Relaxed structures: C2/c Nb2O5(111) on P63mc CdS(11-20)

1 cell of Nb2O5(111) on 1 of CdS(11-20), with [1-10] along [0001]; the film is strained by +1.0% and −4.4% in the plane and +1.0% along its normal. The learned potential PET-MAD placed the film on the substrate, for up to three pairs of terminations. DFT then relaxed up to 6 Å on each side of the interface, with the rest of the substrate held and the rest of the film rigid, and the same atoms of each slab alone.

The strained slab of C2/c Nb2O5(111) alone (24 Nb and 60 O atoms), relaxed in r2SCAN+rVV10:
84
Lattice="6.7608 0 0 0 7.1867 0 0 0 33.6" pbc="T T F"
O 0.447 0.494 7.001
O 3.378 1.07 7.211
O 0.139 3.83 7.514
O 2.243 5.52 7.62
O 5.163 5.904 7.835
Nb 0.39 5.922 7.871
Nb 0.319 2.076 8.06
O 3.909 3.451 8.451
Nb 3.675 1.516 8.837
Nb 3.726 5.221 8.791
O 5.634 1.566 9.047
O 1.728 2.153 9.265
O 0.553 6.41 9.56
O 3.169 7.021 9.784
O 2.295 4.628 10.384
O 4.892 5.161 10.534
O 3.73 2.385 11.044
Nb 1.802 3.032 11.346
O 6.624 3.046 11.275
Nb 1.895 6.488 11.338
O 1.531 1.039 11.663
O 5.491 0.383 11.834
Nb 5.23 2.138 12.204
O 0.451 5.615 12.244
Nb 5.298 5.617 12.226
O 3.314 6.282 12.589
O 2.17 3.493 13.027
O 4.749 3.998 13.168
O 3.866 1.605 13.753
O 6.448 2.113 13.895
O 5.299 6.508 14.334
O 1.427 7.151 14.625
Nb 3.38 3.471 14.709
Nb 3.35 7.161 14.669
O 3.118 5.204 15.099
O 0.288 4.537 15.164
Nb 0.054 2.579 15.592
O 1.98 2.59 15.641
Nb 0.021 6.268 15.553
O 4.867 3.235 15.927
O 3.723 0.445 16.365
O 6.301 0.95 16.506
O 5.419 5.744 17.091
O 1.24 6.252 17.233
O 0.091 3.46 17.672
Nb 4.933 0.423 18.047
O 2.98 4.103 17.962
Nb 4.903 4.113 18.007
O 4.671 2.156 18.437
O 1.841 1.489 18.502
Nb 1.573 3.22 18.891
Nb 1.607 6.717 18.93
O 3.533 6.729 18.978
O 6.42 0.187 19.264
O 5.276 4.584 19.703
O 1.093 5.089 19.844
O 0.211 2.696 20.429
O 2.793 3.204 20.571
O 1.643 0.412 21.01
O 4.515 1.067 21.361
Nb 6.43 1.071 21.377
Nb 6.485 4.554 21.391
O 6.238 6.306 21.773
O 3.417 5.662 21.943
Nb 3.148 3.668 22.247
Nb 3.064 0.214 22.258
O 5.089 3.664 22.326
O 1.227 4.312 22.563
O 0.067 1.533 23.069
O 2.669 2.069 23.216
O 1.78 6.862 23.826
O 4.403 0.296 24.047
O 3.234 4.548 24.35
O 6.089 5.126 24.582
Nb 1.229 1.466 24.816
Nb 1.293 5.172 24.768
O 1.048 3.236 25.143
Nb 4.64 4.614 25.552
Nb 4.564 0.776 25.733
O 6.545 0.825 25.793
O 2.713 1.189 25.998
O 4.802 2.872 26.132
O 1.581 5.621 26.396
O 4.511 6.204 26.606
